Relaxed structures: I4/mcm KInTe2(110) on C2/c LuNbO4(22-1)

2 cells of KInTe2(110) on 2 of LuNbO4(22-1), with [1-11] along [102]; the film is strained by +4.9% and +1.2% in the plane and −1.8% along its normal. The learned potential PET-MAD placed the film on the substrate, for up to three pairs of terminations. DFT then relaxed up to 6 Å on each side of the interface, with the rest of the substrate held and the rest of the film rigid, and the same atoms of each slab alone.

The interface (16 In, 16 K, 28 Lu, 28 Nb, 112 O and 32 Te atoms), relaxed in r2SCAN+rVV10:
232
Lattice="-0.1143 7.4363 0 -12.7699 0 0 0 0 60.48" pbc="T T F"
O -8.731 3.954 7.507
O -2.346 3.954 7.507
O -12.443 4.419 8.601
O -6.058 4.419 8.601
O -10.089 6.439 8.56
O -3.704 6.439 8.56
O -12.558 0.345 8.737
O -6.173 0.345 8.737
Nb -8.378 4.169 9.18
Nb -1.993 4.169 9.18
Nb -11.79 6.111 9.18
Nb -5.405 6.111 9.18
Lu -8.369 0.349 9.398
Lu -1.984 0.349 9.398
Lu -11.777 2.435 9.419
Lu -5.392 2.435 9.419
O -7.597 2.448 9.703
O -1.212 2.448 9.703
O -7.744 5.901 9.948
O -1.359 5.901 9.948
O -10.079 3.79 9.972
O -3.694 3.79 9.972
O -10.324 0.925 10.397
O -3.939 0.925 10.397
O -11.652 5.865 11.035
O -5.267 5.865 11.035
O -12.038 2.743 11.508
O -5.653 2.743 11.508
O -7.938 0.648 11.551
O -1.553 0.648 11.551
O -8.144 4.105 11.889
O -1.759 4.105 11.889
Nb -10.23 0.535 12.247
Nb -3.845 0.535 12.247
Nb -7.381 2.41 12.151
Nb -0.996 2.41 12.151
Lu -10.413 4.275 12.162
Lu -4.028 4.275 12.162
Lu -7.191 6.094 12.232
Lu -0.806 6.094 12.232
O -9.53 6.292 12.655
O -3.145 6.292 12.655
O -9.613 2.245 12.844
O -3.228 2.245 12.844
O -11.936 0.279 12.911
O -5.551 0.279 12.911
O -12.301 4.61 13.397
O -5.916 4.61 13.397
O -7.186 2.136 13.969
O -0.801 2.136 13.969
O -7.55 6.493 14.427
O -1.165 6.493 14.427
O -9.873 4.463 14.482
O -3.488 4.463 14.482
O -9.961 0.467 14.712
O -3.576 0.467 14.712
Lu -12.274 0.618 15.121
Lu -5.889 0.618 15.121
Nb -9.272 6.194 15.053
Nb -2.888 6.194 15.053
Lu -9.05 2.478 15.16
Lu -2.665 2.478 15.16
Nb -12.165 4.339 15.228
Nb -5.78 4.339 15.228
O -11.363 2.63 15.569
O -4.978 2.63 15.569
O -11.565 6.07 15.799
O -5.18 6.07 15.799
O -7.503 4.04 15.854
O -1.118 4.04 15.854
O -7.753 0.961 16.312
O -1.368 0.961 16.312
O -9.137 5.923 16.884
O -2.752 5.923 16.884
O -9.387 2.844 17.342
O -3.002 2.844 17.342
O -11.71 0.814 17.398
O -5.325 0.814 17.398
O -11.912 4.254 17.628
O -5.527 4.254 17.628
Nb -11.109 2.545 17.968
Nb -4.724 2.545 17.968
Lu -7.84 4.406 18.037
Lu -1.455 4.406 18.037
Nb -7.617 0.69 18.144
Nb -1.232 0.69 18.144
Lu -11.001 6.266 18.075
Lu -4.616 6.266 18.075
O -6.929 6.417 18.484
O -0.544 6.417 18.484
O -7.016 2.421 18.714
O -0.632 2.421 18.714
O -9.339 0.391 18.77
O -2.954 0.391 18.77
O -9.703 4.748 19.228
O -3.318 4.748 19.228
O -10.973 2.274 19.8
O -4.588 2.274 19.8
O -7.276 4.601 20.313
O -0.89 4.601 20.313
O -11.338 6.631 20.258
O -4.953 6.631 20.258
O -7.363 0.605 20.543
O -0.978 0.605 20.543
Nb -6.675 6.332 20.884
Nb -0.29 6.332 20.884
Lu -9.676 0.756 20.952
Lu -3.291 0.756 20.952
Lu -6.452 2.616 20.991
Lu -0.067 2.616 20.991
Nb -9.568 4.477 21.06
Nb -3.183 4.477 21.06
O -8.765 2.768 21.4
O -2.38 2.768 21.4
O -8.967 6.208 21.63
O -2.582 6.208 21.63
O -11.29 4.178 21.685
O -4.905 4.178 21.685
O -11.54 1.099 22.143
O -5.155 1.099 22.143
O -6.558 6.053 22.709
O -0.182 6.061 22.719
O -9.093 0.972 23.225
O -0.391 2.923 23.179
O -6.786 2.967 23.18
O -2.724 0.989 23.259
O -9.329 4.368 23.463
O -2.945 4.378 23.454
Nb -8.5 2.687 23.82
Nb -4.947 0.827 23.948
Nb -2.098 2.711 23.863
Lu -11.661 4.548 23.854
Lu -5.262 4.575 23.856
Lu -8.44 6.404 23.92
Nb -11.4 0.779 23.964
Lu -2.053 6.404 23.957
O -10.7 6.535 24.186
O -4.307 6.56 24.223
O -10.81 2.536 24.544
O -6.694 0.507 24.559
O -4.416 2.586 24.553
O -0.333 0.457 24.653
O -0.858 4.761 24.983
O -7.165 4.86 25.012
O -8.409 2.342 25.683
O -2.027 2.297 25.702
O -11.174 4.705 26.056
O -4.698 4.752 26.098
O -8.79 6.963 26.088
O -2.394 6.854 26.184
O -11.144 0.705 26.441
O -4.764 0.79 26.431
Lu -6.974 0.854 26.596
Lu -10.401 2.832 26.656
Lu -3.983 2.865 26.678
Lu -0.569 0.729 26.814
Nb -0.664 4.471 26.827
Nb -7.119 4.564 26.853
Nb -10.442 6.389 26.877
Nb -4.132 6.458 26.874
O -6.203 2.906 27.221
O -12.539 2.834 27.268
O -8.905 4.42 27.267
O -6.49 6.27 27.431
O -2.352 4.148 27.537
O -12.789 6.121 27.459
O -3.926 6.412 28.588
O -10.147 6.536 28.576
K -7.844 6.771 29.827
K -2.223 5.048 29.983
Te -1.109 0.847 30.125
Te -8.029 3.334 30.198
Te -12.354 4.001 32.106
In -12.555 6.824 32.203
In -3.005 1.122 32.25
In -9.624 4.567 32.305
In -6.414 2.62 32.404
Te -9.846 7.429 32.422
Te -5.689 7.367 32.352
Te -3.844 3.776 32.515
Te -1.39 0.122 34.321
Te -8.026 3.67 34.459
K -11.075 1.875 35.346
K -4.747 5.593 35.346
K -7.855 0.015 35.361
K -1.527 3.733 35.361
Te -4.696 1.872 36.221
Te -11.139 5.59 36.221
Te -8.977 1.841 38.35
Te -0.412 1.906 38.348
Te -6.854 5.625 38.348
Te -2.649 5.559 38.35
In -3.083 0.927 38.351
In -6.304 2.822 38.352
In -9.525 4.645 38.351
In -12.746 6.54 38.352
Te -4.696 1.872 40.483
Te -11.138 5.59 40.483
K -7.854 0.016 41.335
K -11.076 1.875 41.35
K -1.526 3.734 41.335
K -4.748 5.593 41.35
Te -1.475 0.012 42.21
Te -7.918 3.731 42.21
Te -9.961 0.047 44.338
In -3.083 0.963 44.342
In -6.304 2.786 44.34
Te -12.198 3.7 44.339
Te -3.633 3.766 44.338
In -9.525 4.681 44.342
In -12.746 6.504 44.34
Te -5.87 7.418 44.339
Te -1.475 0.013 46.473
Te -7.917 3.731 46.473
K -7.855 0.015 47.339
K -11.075 1.875 47.325
K -1.527 3.733 47.339
K -4.747 5.593 47.325
Te -4.695 1.867 48.207
Te -11.137 5.585 48.207
In -3.084 0.959 50.338
Te -8.98 1.879 50.313
Te -0.41 1.857 50.312
In -6.304 2.776 50.338
In -9.527 4.677 50.338
Te -6.852 5.575 50.312
Te -2.652 5.597 50.313
In -12.747 6.494 50.338
Te -4.699 1.862 52.503
Te -11.141 5.58 52.503
K -11.077 1.857 52.949
K -4.749 5.575 52.949

The strained slab of I4/mcm KInTe2(110) alone (16 In, 16 K and 32 Te atoms), relaxed in r2SCAN+rVV10:
64
Lattice="-0.1143 7.4363 0 -12.7699 0 0 0 0 38.4" pbc="T T F"
K -1.553 3.703 7.596
K -7.988 7.398 7.596
Te -7.943 3.694 8.041
Te -1.613 7.416 8.043
In -3.103 0.893 10.206
In -6.329 2.793 10.204
Te -12.221 3.713 10.231
Te -3.656 3.692 10.233
In -9.547 4.609 10.204
In -12.769 6.512 10.204
Te -10.097 7.409 10.231
Te -5.891 7.431 10.233
Te -7.938 3.702 12.334
Te -1.608 7.421 12.332
K -11.097 1.852 13.201
K -1.549 3.71 13.216
K -4.769 5.57 13.201
K -7.991 7.428 13.216
Te -4.718 1.848 14.076
Te -11.161 5.567 14.076
In -3.105 0.904 16.206
Te -8.999 1.817 16.205
Te -0.434 1.883 16.204
In -6.326 2.798 16.208
In -9.547 4.622 16.206
Te -2.671 5.536 16.205
Te -6.876 5.601 16.204
In -12.768 6.517 16.208
Te -4.718 1.849 18.338
Te -11.16 5.567 18.338
K -11.098 1.851 19.205
K -1.548 3.711 19.191
K -4.77 5.569 19.205
K -7.99 7.429 19.191
Te -7.939 3.707 20.066
Te -1.612 7.426 20.066
Te -9.983 0.024 22.193
In -3.105 0.939 22.197
In -6.326 2.763 22.195
Te -12.22 3.676 22.194
Te -3.655 3.742 22.193
In -9.547 4.658 22.197
In -12.768 6.481 22.195
Te -5.892 7.395 22.194
Te -7.939 3.708 24.328
Te -1.611 7.426 24.328
K -11.097 1.852 25.18
K -1.549 3.71 25.195
K -4.769 5.57 25.18
K -7.991 7.428 25.195
Te -4.717 1.844 26.063
Te -11.159 5.562 26.063
In -3.106 0.936 28.194
Te -0.432 1.834 28.168
Te -9.002 1.856 28.168
In -6.327 2.753 28.193
In -9.549 4.654 28.194
Te -6.874 5.552 28.168
Te -2.674 5.574 28.168
In -12.769 6.471 28.193
Te -4.721 1.839 30.358
Te -11.163 5.557 30.358
K -11.099 1.834 30.804
K -4.771 5.552 30.804
